Relaxed structures from a DFT study of an O vacancy near the interface of amorphous Al2O3 on β-Ga2O3(-201)

They can include metastable forms and reference structures, such as a clean host or a free molecule. Learned potentials proposed many of the starting structures, and made any amorphous part.

A periodic cell (Al48Ga60O161, charge +2), relaxed in r2SCAN:
269
Lattice="10.5862 0 0 0.3246 10.5813 0 0 0 25.3893" pbc="T T T"
Al 0.47 9.946 0.032
Ga 5.977 8.694 0.145
Ga 3.689 6.654 0.266
Ga 7.84 0.157 0.415
Ga 9.886 2.252 0.352
Ga 1.71 4.237 0.456
O 3.401 4.85 0.807
O 5.464 6.942 0.759
O 0.433 5.533 1.036
O 7.62 9.083 1.012
O 0.993 2.672 1.052
O 4.783 9.973 1.096
O 9.601 0.48 1.163
O 6.186 4.045 1.213
O 8.408 6.138 1.151
O 6.676 1.445 1.285
O 3.875 1.909 1.282
O 8.715 3.384 1.315
O 2.606 7.713 1.268
O 10.492 8.505 1.298
O 1.858 10.44 1.309
Ga 6.437 5.888 2.048
Ga 4.335 3.767 2.125
Ga 2.077 1.607 2.244
Ga 1.038 7.198 2.25
Ga 8.695 8.032 2.188
Ga 3.204 9.283 2.194
Ga 5.062 0.799 2.477
Ga 9.351 4.962 2.471
Ga 7.26 2.898 2.56
Ga 10.845 10.118 2.633
O 4.922 5.325 3.14
O 7.116 7.366 3.136
O 2.741 3.229 3.154
O 9.894 6.719 3.25
O 3.315 0.375 3.314
O 5.499 2.524 3.366
O 7.669 4.637 3.372
O 2.071 6.035 3.41
O 4.295 8.181 3.4
O 1.494 8.837 3.404
O 9.261 9.451 3.442
O 0.63 1.086 3.476
O 10.509 3.917 3.507
O 6.47 10.243 3.505
O 8.348 1.754 3.594
Ga 3.77 6.505 3.984
Ga 5.987 8.529 4.032
Ga 1.634 4.373 4.07
Ga 7.802 0.095 4.173
Ga 10.021 2.267 4.17
Ga 9.752 6.881 5.136
Ga 3.189 0.512 5.181
Ga 5.374 2.641 5.238
Ga 7.563 4.766 5.236
Ga 1.377 8.951 5.257
O 4.898 0.941 5.717
O 7.085 3.069 5.745
O 9.277 5.196 5.712
O 0.852 7.269 5.728
O 3.069 9.415 5.747
O 4.213 3.842 5.942
O 1.48 4.483 5.928
O 6.4 5.96 5.94
O 3.657 6.603 5.873
O 8.599 8.054 5.936
O 5.858 8.701 5.903
O 7.686 0.255 6.004
O 2.054 1.713 5.962
O 9.873 2.39 6.004
O 10.785 10.167 5.972
Ga 0.5 1.129 6.994
Ga 8.104 2.02 7.028
Ga 2.671 3.249 6.978
Ga 10.286 4.139 6.998
Ga 4.846 5.378 6.952
Ga 1.891 6.229 6.964
Ga 7.049 7.483 6.963
Ga 4.092 8.345 6.956
Ga 9.23 9.581 6.99
Ga 6.253 10.473 6.987
O 9.316 0.769 8.007
O 6.541 1.439 8.008
O 0.916 2.895 7.997
O 8.726 3.568 8.014
O 3.097 5.013 7.986
O 0.344 5.655 8.005
O 5.273 7.113 7.977
O 2.52 7.772 7.96
O 7.456 9.218 7.991
O 4.711 9.883 7.984
O 1.538 0.055 8.216
O 3.719 2.183 8.203
O 5.889 4.311 8.207
O 8.08 6.413 8.209
O 10.265 8.513 8.216
Ga 3.234 0.5 8.764
Ga 5.397 2.639 8.794
Ga 7.57 4.754 8.808
Ga 9.771 6.84 8.795
Ga 1.375 8.953 8.774
Ga 5.167 7.232 9.844
Ga 9.192 0.892 9.864
Ga 0.786 3.027 9.856
Ga 2.974 5.133 9.855
Ga 7.343 9.341 9.854
O 0.3 1.343 10.417
O 2.486 3.452 10.413
O 4.664 5.567 10.438
O 6.855 7.665 10.43
O 9.031 9.791 10.421
O 3.116 0.626 10.625
O 8.034 2.094 10.633
O 10.209 4.22 10.631
O 3.997 8.42 10.607
O 1.245 9.076 10.633
O 6.182 10.552 10.61
O 5.288 2.758 10.658
O 7.464 4.875 10.675
O 1.816 6.32 10.652
O 9.653 6.967 10.662
Ga 1.345 0.26 11.624
Ga 6.475 1.508 11.634
Ga 2.447 7.85 11.643
Ga 4.631 9.964 11.607
Ga 3.526 2.391 11.663
Ga 8.661 3.638 11.65
Ga 5.689 4.509 11.705
Ga 0.252 5.744 11.674
Ga 7.884 6.605 11.711
Ga 10.075 8.717 11.659
O 10.698 10.266 12.64
O 4.729 1.153 12.715
O 1.984 1.781 12.653
O 6.923 3.274 12.735
O 4.124 3.933 12.681
O 6.318 6.042 12.713
O 8.521 8.149 12.669
O 2.869 9.59 12.655
O 9.104 5.378 12.789
O 0.672 7.506 12.764
O 5.656 8.901 12.838
O 7.503 0.44 12.85
O 9.695 2.575 12.855
O 1.284 4.665 12.859
O 3.443 6.828 12.947
Ga 9.208 0.888 13.342
Ga 0.816 2.982 13.377
Ga 2.954 5.132 13.449
Ga 5.146 7.249 13.441
Ga 7.351 9.333 13.38
Al 2.779 9.706 14.414
Al 4.659 1.191 14.507
Al 6.87 3.349 14.517
Al 9.131 5.444 14.607
Al 0.543 7.609 14.563
O 6.285 1.74 15.032
O 4.43 10.14 14.964
O 10.764 5.948 15.123
O 2.148 8.203 15.127
O 1.278 0.202 15.153
O 9.061 0.992 15.195
O 0.734 2.881 15.216
O 8.512 3.823 15.15
O 5.659 4.504 15.203
O 7.242 9.47 15.234
O 2.86 5.017 15.27
O 8.012 6.639 15.322
O 5.325 7.344 15.298
O 3.517 2.284 15.364
O 9.978 8.73 15.363
Al 6.423 6.043 15.894
Al 1.851 1.676 15.984
Al 7.294 0.603 16.082
Al 4.056 3.882 16.068
Al 5.563 9.009 16.132
Al 9.669 2.684 16.203
Al 10.475 10.32 16.155
Al 1.349 5.148 16.442
Al 8.462 8.275 16.392
Al 2.319 8.277 16.911
O 5.639 0.091 17.095
O 0.089 1.338 17.122
O 7.932 2.106 17.237
O 10.479 4.143 17.183
O 3.932 8.979 17.242
O 8.742 10.148 17.193
O 6.755 8.065 17.318
O 6.903 5.246 17.405
O 1.507 6.765 17.352
O 2.584 1.002 17.54
O 2.656 4.204 17.479
O 1.015 9.403 17.459
O 5.096 3.502 17.63
O 9.31 7.193 17.687
Al 4.043 0.06 17.843
Al 6.953 3.434 18.068
Al 1.049 0.386 18.274
Al 8.196 5.968 18.346
Al 7.836 0.679 18.718
Al 3.86 4.118 18.703
Al 0.309 7.468 18.652
Al 10.224 4.127 18.913
O 8.456 4.277 18.987
Al 6.667 8.344 19.07
O 6.544 2.106 19.328
O 10.71 5.772 19.542
O 4.275 0.338 19.635
O 2.105 7.927 19.626
O 7.533 9.755 19.648
O 4.291 5.534 19.727
O 7.494 6.86 19.711
O 4.951 8.315 19.692
O 9.159 0.769 19.84
O 0.518 2.912 19.851
O 10.285 8.619 19.911
O 1.175 0.185 19.951
Al 3.606 7.19 20.019
O 3.637 2.977 20.063
Al 5.06 1.812 20.194
Al 1.988 3.087 20.808
Al 4.348 9.625 20.795
Al 9.041 9.696 20.82
Al 10.547 1.313 20.879
Al 1.204 9.122 20.866
Al 0.351 5.848 21.281
Al 4.954 5.58 21.414
Al 8.03 6.571 21.373
O 1.742 4.7 21.628
O 9.249 5.284 21.821
O 4.054 7.016 21.79
O 2.885 9.458 21.797
O 5.444 1.682 21.942
O 1.638 1.852 21.948
O 8.624 8.114 21.919
O 10.59 10.287 21.893
O 0.908 7.35 21.991
O 5.561 9.423 22.045
O 6.419 6.276 22.054
O 9.538 2.258 22.216
O 7.82 0.079 22.265
O 4.379 4.344 22.539
Al 6.182 0.165 22.733
Al 8.914 3.767 22.884
Al 5.532 7.784 22.859
Al 5.577 3.102 23.027
Al 2.692 4.757 23.142
Al 9.275 0.688 23.2
O 7.18 3.723 23.424
Al 3.105 9.451 23.585
Al 1.761 1.736 23.681
Al 1.02 7.38 23.727
Al 8.662 8.312 23.68
O 6.944 7.999 23.985
O 3.089 0.568 24.111
O 2.151 3.423 24.136
O 2.293 6.159 24.152
O 9.897 7.06 24.222
O 4.314 8.238 24.178
O 0.254 1.048 24.339
O 1.534 8.967 24.263
O 9.764 4.182 24.382
O 9.419 9.763 24.377
O 6.216 10.549 24.474
O 5.3 2.445 24.575
O 8.269 1.69 24.654
Al 4.499 0.937 25.23
Al 6.92 2.884 25.31
Al 9.61 5.681 25.29

A periodic cell (Al48Ga60O161, charge +2), relaxed in r2SCAN:
269
Lattice="10.5862 0 0 0.3246 10.5813 0 0 0 25.3893" pbc="T T T"
Al 0.442 9.918 0.057
Ga 5.957 8.662 0.156
Ga 3.672 6.634 0.264
Ga 9.865 2.243 0.371
Ga 7.828 0.133 0.464
Ga 1.703 4.217 0.463
O 3.394 4.83 0.814
O 5.454 6.915 0.758
O 0.412 5.506 1.037
O 7.605 9.047 1.019
O 0.987 2.65 1.058
O 4.739 9.941 1.117
O 9.581 0.463 1.186
O 6.191 4 1.16
O 8.384 6.122 1.165
O 6.64 1.425 1.274
O 3.861 1.891 1.278
O 2.595 7.689 1.28
O 10.476 8.485 1.314
O 1.835 10.421 1.324
O 8.788 3.376 1.401
Ga 6.452 5.869 2.041
Ga 4.328 3.749 2.126
Ga 8.686 8.01 2.203
Ga 3.186 9.263 2.208
Ga 2.06 1.593 2.256
Ga 1.03 7.178 2.259
Ga 5.045 0.788 2.48
Ga 7.262 2.888 2.518
Ga 9.363 4.938 2.491
Ga 10.835 10.103 2.654
O 4.928 5.306 3.125
O 7.109 7.352 3.149
O 2.74 3.21 3.162
O 3.301 0.369 3.323
O 9.892 6.702 3.258
O 5.495 2.52 3.353
O 7.651 4.63 3.363
O 2.073 6.016 3.416
O 4.289 8.166 3.409
O 1.487 8.822 3.415
O 0.615 1.075 3.489
O 10.516 3.912 3.549
O 9.247 9.438 3.452
O 6.46 10.233 3.502
O 8.326 1.746 3.598
Ga 3.776 6.485 3.98
Ga 5.981 8.519 4.034
Ga 1.644 4.356 4.086
Ga 7.789 0.087 4.177
Ga 10.001 2.259 4.17
Ga 9.753 6.874 5.144
Ga 3.19 0.513 5.188
Ga 5.376 2.642 5.226
Ga 7.556 4.764 5.226
Ga 1.381 8.945 5.268
O 4.902 0.944 5.715
O 7.081 3.071 5.749
O 9.268 5.193 5.718
O 0.853 7.264 5.735
O 3.071 9.416 5.753
O 4.215 3.842 5.938
O 1.486 4.483 5.941
O 6.401 5.963 5.939
O 3.662 6.598 5.872
O 8.604 8.053 5.942
O 5.861 8.703 5.905
O 7.686 0.253 6.007
O 2.055 1.716 5.966
O 9.868 2.387 6.007
O 10.789 10.164 5.976
Ga 0.501 1.13 6.995
Ga 8.106 2.023 7.028
Ga 2.675 3.251 6.983
Ga 10.287 4.139 6.999
Ga 4.85 5.379 6.95
Ga 1.897 6.227 6.968
Ga 7.053 7.484 6.963
Ga 4.099 8.345 6.956
Ga 9.233 9.582 6.992
Ga 6.257 10.477 6.988
O 9.32 0.77 8.008
O 6.546 1.441 8.011
O 0.919 2.897 7.999
O 8.73 3.569 8.02
O 3.107 5.017 7.989
O 0.347 5.655 8.008
O 5.28 7.118 7.978
O 2.526 7.773 7.96
O 7.462 9.222 7.993
O 4.716 9.887 7.985
O 1.543 0.06 8.218
O 3.725 2.187 8.204
O 5.893 4.317 8.208
O 8.085 6.42 8.212
O 10.271 8.518 8.219
Ga 3.24 0.504 8.763
Ga 5.403 2.645 8.79
Ga 7.575 4.76 8.806
Ga 9.777 6.844 8.795
Ga 1.383 8.956 8.772
Ga 5.18 7.249 9.843
Ga 9.206 0.904 9.862
Ga 0.797 3.041 9.856
Ga 2.989 5.146 9.857
Ga 7.357 9.355 9.853
O 0.312 1.357 10.42
O 2.497 3.465 10.413
O 4.678 5.585 10.439
O 6.867 7.681 10.435
O 9.044 9.805 10.425
O 3.128 0.641 10.624
O 8.05 2.108 10.632
O 10.223 4.237 10.63
O 4.012 8.439 10.608
O 1.26 9.089 10.632
O 6.196 10.567 10.607
O 5.301 2.772 10.653
O 7.476 4.893 10.674
O 1.832 6.335 10.654
O 9.669 6.983 10.661
Ga 1.362 0.277 11.622
Ga 6.489 1.526 11.627
Ga 8.677 3.654 11.646
Ga 2.463 7.868 11.643
Ga 4.646 9.983 11.606
Ga 3.541 2.409 11.661
Ga 5.705 4.529 11.702
Ga 0.268 5.761 11.674
Ga 7.9 6.622 11.709
Ga 10.095 8.73 11.657
O 10.719 10.279 12.64
O 4.748 1.175 12.712
O 2.001 1.798 12.656
O 6.943 3.295 12.725
O 4.141 3.952 12.673
O 6.335 6.06 12.723
O 8.542 8.163 12.672
O 2.885 9.61 12.655
O 7.518 0.458 12.845
O 9.124 5.405 12.783
O 0.692 7.526 12.769
O 5.676 8.923 12.836
O 9.714 2.595 12.853
O 1.3 4.683 12.859
O 3.462 6.851 12.945
Ga 9.226 0.904 13.327
Ga 0.834 3.001 13.378
Ga 2.975 5.151 13.444
Ga 5.16 7.276 13.442
Ga 7.372 9.35 13.371
Al 2.801 9.735 14.413
Al 4.684 1.22 14.505
Al 6.901 3.378 14.502
Al 9.156 5.485 14.598
Al 0.57 7.633 14.569
O 4.453 10.163 14.947
O 6.32 1.768 15.013
O 8.54 3.868 15.123
O 0.201 5.975 15.129
O 2.169 8.237 15.135
O 1.308 0.24 15.162
O 9.088 0.99 15.177
O 0.756 2.907 15.222
O 5.681 4.515 15.197
O 7.278 9.487 15.232
O 2.894 5.054 15.257
O 8.026 6.677 15.318
O 5.351 7.382 15.303
O 3.548 2.31 15.364
O 10.004 8.759 15.375
Al 6.431 6.055 15.856
Al 7.313 0.611 16.029
Al 1.891 1.72 15.994
Al 4.077 3.911 16.096
Al 5.57 9.055 16.14
Al 10.543 10.354 16.128
Al 9.7 2.74 16.2
Al 1.393 5.164 16.449
Al 8.478 8.291 16.379
Al 2.345 8.306 16.922
O 5.642 0.155 17.045
O 0.092 1.355 17.144
O 8.06 2.224 17.17
O 10.505 4.174 17.2
O 3.953 9.037 17.248
O 8.759 10.219 17.209
O 2.711 4.195 17.43
O 6.888 5.316 17.388
O 1.534 6.787 17.362
O 6.777 8.166 17.355
O 1.044 9.436 17.461
O 2.596 1.044 17.551
O 5.14 3.485 17.657
O 9.321 7.229 17.68
Al 4.07 0.138 17.846
Al 6.971 3.495 18.043
Al 1.081 0.411 18.294
Al 8.158 6.058 18.343
Al 8.114 0.862 18.55
Al 0.321 7.469 18.667
Al 3.84 4.007 18.751
Al 10.189 4.172 18.923
O 8.422 4.367 18.983
Al 6.587 8.423 19.099
O 6.818 2.051 19.235
O 4.371 0.309 19.633
O 10.691 5.799 19.566
O 4.308 5.521 19.688
O 7.486 6.977 19.71
O 2.074 7.912 19.652
O 4.887 8.302 19.723
O 7.299 9.973 19.76
O 9.191 0.7 19.874
O 0.378 2.919 19.893
O 10.244 8.626 19.911
O 1.185 0.164 19.971
Al 3.574 7.137 20.022
O 3.392 3.045 20.074
Al 5.937 0.942 20.183
Al 1.878 3.119 20.823
Al 4.247 9.632 20.797
Al 10.552 1.306 20.93
Al 1.175 9.097 20.89
Al 9.06 9.69 20.877
Al 0.288 5.856 21.315
Al 4.904 5.498 21.386
Al 7.978 6.566 21.367
O 1.623 4.705 21.708
O 9.181 5.273 21.823
O 3.993 6.932 21.803
O 2.828 9.429 21.829
O 5.628 1.485 21.876
O 8.607 8.095 21.922
O 10.576 10.265 21.926
O 1.516 1.861 21.971
O 6.367 6.24 22.019
O 0.853 7.366 22.011
O 5.493 9.378 22.047
O 9.451 2.214 22.232
O 8.129 10.576 22.308
O 4.346 4.261 22.519
Al 6.175 0.018 22.84
Al 5.464 7.717 22.844
Al 5.533 2.961 22.894
Al 8.846 3.739 22.878
Al 2.671 4.726 23.144
Al 9.248 0.666 23.24
O 7.103 3.644 23.381
Al 3.059 9.411 23.609
Al 1.716 1.72 23.691
Al 0.99 7.347 23.748
Al 8.64 8.28 23.691
O 6.904 7.987 23.955
O 3.035 0.531 24.115
O 2.133 3.396 24.152
O 2.268 6.128 24.169
O 9.864 7.023 24.234
O 4.271 8.191 24.183
O 1.497 8.933 24.294
O 0.212 1.032 24.363
O 9.684 4.147 24.387
O 9.393 9.732 24.404
O 5.224 2.344 24.474
O 6.166 10.472 24.545
O 8.222 1.663 24.681
Al 4.432 0.888 25.24
Al 6.805 2.825 25.221
Al 9.574 5.643 25.304

A periodic cell (Al48Ga60O161, charge +1, net moment 1 μB), relaxed in r2SCAN:
269
Lattice="10.5862 0 0 0.3246 10.5813 0 0 0 25.3893" pbc="T T T"
Al 0.423 9.901 0.034
Ga 5.918 8.672 0.16
Ga 9.863 2.196 0.329
Ga 3.639 6.577 0.325
Ga 7.782 0.119 0.363
Ga 1.655 4.189 0.489
O 5.42 6.913 0.722
O 3.35 4.799 0.833
O 7.597 9.022 0.942
O 9.562 0.43 1.135
O 0.951 2.618 1.062
O 0.432 5.527 1.055
O 8.409 6.096 1.128
O 4.783 9.978 1.089
O 8.602 3.319 1.201
O 6.145 4.037 1.246
O 6.651 1.412 1.275
O 3.878 1.912 1.264
O 2.581 7.701 1.267
O 10.469 8.476 1.286
O 1.833 10.416 1.305
Ga 6.396 5.859 2.042
Ga 4.318 3.735 2.138
Ga 2.061 1.577 2.245
Ga 8.671 8.017 2.168
Ga 3.189 9.273 2.185
Ga 1.018 7.188 2.262
Ga 5.052 0.773 2.461
Ga 9.324 4.985 2.486
Ga 7.226 2.872 2.565
Ga 10.82 10.104 2.629
O 4.889 5.314 3.144
O 7.088 7.344 3.099
O 2.712 3.2 3.153
O 3.299 0.362 3.302
O 9.868 6.719 3.254
O 5.478 2.496 3.374
O 7.664 4.607 3.368
O 2.048 6.023 3.418
O 4.277 8.168 3.391
O 1.47 8.825 3.402
O 9.23 9.435 3.42
O 0.606 1.064 3.475
O 10.482 3.897 3.471
O 6.456 10.217 3.497
O 8.336 1.738 3.579
Ga 3.747 6.496 3.997
Ga 5.971 8.505 4.032
Ga 1.61 4.355 4.065
Ga 7.783 0.08 4.17
Ga 10.004 2.254 4.169
Ga 9.74 6.883 5.143
Ga 3.179 0.509 5.173
Ga 5.362 2.633 5.244
Ga 7.555 4.759 5.235
Ga 1.365 8.951 5.255
O 4.886 0.933 5.722
O 7.075 3.063 5.747
O 9.271 5.192 5.71
O 0.841 7.271 5.737
O 3.058 9.414 5.747
O 4.205 3.842 5.943
O 1.464 4.479 5.927
O 6.393 5.959 5.937
O 3.645 6.604 5.885
O 8.587 8.058 5.939
O 5.846 8.697 5.905
O 7.676 0.255 6.002
O 2.045 1.712 5.96
O 9.863 2.39 6.002
O 10.774 10.168 5.972
Ga 0.493 1.129 6.99
Ga 8.097 2.02 7.029
Ga 2.662 3.249 6.974
Ga 10.281 4.14 6.998
Ga 4.839 5.378 6.952
Ga 1.884 6.231 6.969
Ga 7.04 7.483 6.963
Ga 4.084 8.346 6.96
Ga 9.222 9.583 6.99
Ga 6.245 10.472 6.989
O 9.311 0.772 8.009
O 6.535 1.438 8.015
O 0.912 2.896 7.999
O 8.722 3.569 8.02
O 3.091 5.014 7.989
O 0.339 5.655 8.013
O 5.271 7.114 7.981
O 2.516 7.773 7.973
O 7.452 9.222 7.995
O 4.706 9.881 7.995
O 1.53 0.062 8.222
O 3.711 2.189 8.209
O 5.883 4.317 8.214
O 8.074 6.42 8.215
O 10.257 8.521 8.225
Ga 3.229 0.504 8.763
Ga 5.392 2.643 8.794
Ga 7.567 4.758 8.809
Ga 9.767 6.844 8.797
Ga 1.37 8.958 8.776
Ga 5.172 7.246 9.844
Ga 9.196 0.906 9.862
Ga 0.79 3.041 9.854
Ga 2.978 5.146 9.854
Ga 7.347 9.356 9.853
O 0.301 1.36 10.429
O 2.486 3.468 10.426
O 6.856 7.683 10.444
O 9.032 9.809 10.434
O 4.666 5.584 10.451
O 3.119 0.641 10.63
O 8.041 2.11 10.639
O 10.216 4.235 10.637
O 4.005 8.434 10.619
O 1.249 9.092 10.64
O 6.189 10.567 10.619
O 5.291 2.774 10.663
O 7.468 4.893 10.682
O 1.824 6.333 10.662
O 9.658 6.983 10.669
Ga 1.353 0.276 11.626
Ga 6.481 1.527 11.632
Ga 8.668 3.655 11.648
Ga 2.454 7.867 11.645
Ga 4.637 9.981 11.607
Ga 3.533 2.408 11.664
Ga 5.696 4.527 11.708
Ga 0.26 5.76 11.675
Ga 7.893 6.623 11.713
Ga 10.084 8.733 11.661
O 4.74 1.176 12.721
O 1.995 1.795 12.665
O 6.935 3.295 12.738
O 4.133 3.948 12.691
O 6.329 6.058 12.728
O 8.532 8.166 12.679
O 2.88 9.61 12.662
O 10.71 10.281 12.65
O 9.117 5.401 12.792
O 0.684 7.528 12.772
O 5.664 8.926 12.846
O 7.511 0.466 12.857
O 9.703 2.599 12.86
O 1.29 4.688 12.871
O 3.45 6.85 12.957
Ga 9.219 0.909 13.336
Ga 0.826 3 13.377
Ga 2.965 5.15 13.449
Ga 5.153 7.272 13.439
Ga 7.362 9.356 13.374
Al 2.798 9.736 14.417
Al 4.677 1.222 14.509
Al 6.891 3.377 14.514
Al 9.152 5.476 14.603
Al 0.565 7.64 14.565
O 6.304 1.771 15.037
O 4.45 10.17 14.966
O 8.53 3.859 15.147
O 0.196 5.981 15.133
O 2.169 8.234 15.135
O 1.298 0.228 15.163
O 9.082 1.02 15.19
O 0.749 2.908 15.219
O 5.67 4.523 15.2
O 7.266 9.501 15.231
O 2.88 5.047 15.273
O 8.03 6.672 15.316
O 5.34 7.375 15.3
O 3.537 2.309 15.376
O 10.002 8.763 15.365
Al 6.437 6.066 15.868
Al 1.863 1.707 15.995
Al 7.322 0.636 16.074
Al 4.073 3.908 16.074
Al 5.583 9.046 16.132
Al 9.685 2.718 16.209
Al 10.501 10.354 16.154
Al 1.371 5.176 16.441
Al 8.479 8.313 16.376
Al 2.347 8.315 16.918
O 5.664 0.129 17.088
O 0.114 1.367 17.126
O 7.988 2.166 17.218
O 10.51 4.174 17.187
O 3.955 9.028 17.243
O 8.77 10.191 17.188
O 6.784 8.111 17.311
O 6.92 5.273 17.376
O 1.539 6.799 17.36
O 2.598 1.034 17.548
O 2.669 4.216 17.471
O 1.037 9.43 17.472
O 5.116 3.547 17.653
O 9.337 7.224 17.668
Al 4.074 0.118 17.846
Al 6.995 3.482 18.066
Al 1.064 0.414 18.291
Al 8.193 6.022 18.308
Al 0.326 7.473 18.637
Al 7.895 0.726 18.714
Al 3.862 4.173 18.703
Al 10.263 4.169 18.92
O 8.497 4.351 18.972
Al 6.712 8.408 19.062
O 6.625 2.127 19.291
O 0.187 5.806 19.544
O 4.312 0.476 19.629
O 7.595 9.8 19.628
O 4.24 5.6 19.716
O 7.497 6.915 19.668
O 2.207 7.957 19.678
O 4.993 8.472 19.667
O 9.239 0.779 19.813
O 0.566 2.947 19.858
O 10.334 8.616 19.907
O 1.242 0.192 19.966
Al 3.743 7.277 20.033
O 3.696 3.057 20.096
Al 5.155 1.92 20.202
Al 2.032 3.12 20.828
Al 9.074 9.672 20.79
Al 4.337 9.771 20.769
Al 10.593 1.318 20.894
Al 1.25 9.109 20.874
Al 5.053 5.463 21.341
Al 0.437 5.863 21.286
Al 8.051 6.312 21.263
O 6.705 5.213 21.541
O 1.818 4.726 21.652
O 9.413 5.212 21.829
O 4.516 7.07 21.762
O 2.923 9.455 21.818
O 5.624 1.872 21.929
O 8.552 7.927 21.858
O 10.622 10.259 21.877
O 1.655 1.871 21.954
O 0.967 7.377 21.997
O 5.551 9.658 22.023
O 7.856 0.009 22.229
O 9.553 2.224 22.224
O 4.39 4.415 22.62
Al 6.25 0.332 22.732
Al 9.014 3.758 22.923
Al 5.439 8.104 22.899
Al 5.753 3.309 23.044
Al 9.293 0.632 23.196
Al 2.728 4.752 23.198
Al 8.633 8.224 23.604
Al 3.052 9.551 23.62
Al 1.747 1.766 23.699
O 7.347 3.795 23.667
Al 1.029 7.382 23.739
O 6.883 7.908 23.885
O 3.1 0.644 24.117
O 2.349 6.202 24.143
O 2.134 3.432 24.164
O 9.902 7.007 24.195
O 4.289 8.418 24.197
O 0.258 1.008 24.325
O 1.514 8.977 24.267
O 9.411 9.674 24.325
O 9.908 4.128 24.412
O 5.394 2.483 24.527
O 6.258 10.56 24.454
O 8.274 1.595 24.598
Al 4.558 1.009 25.203
Al 7.016 2.922 25.344
Al 9.631 5.641 25.287
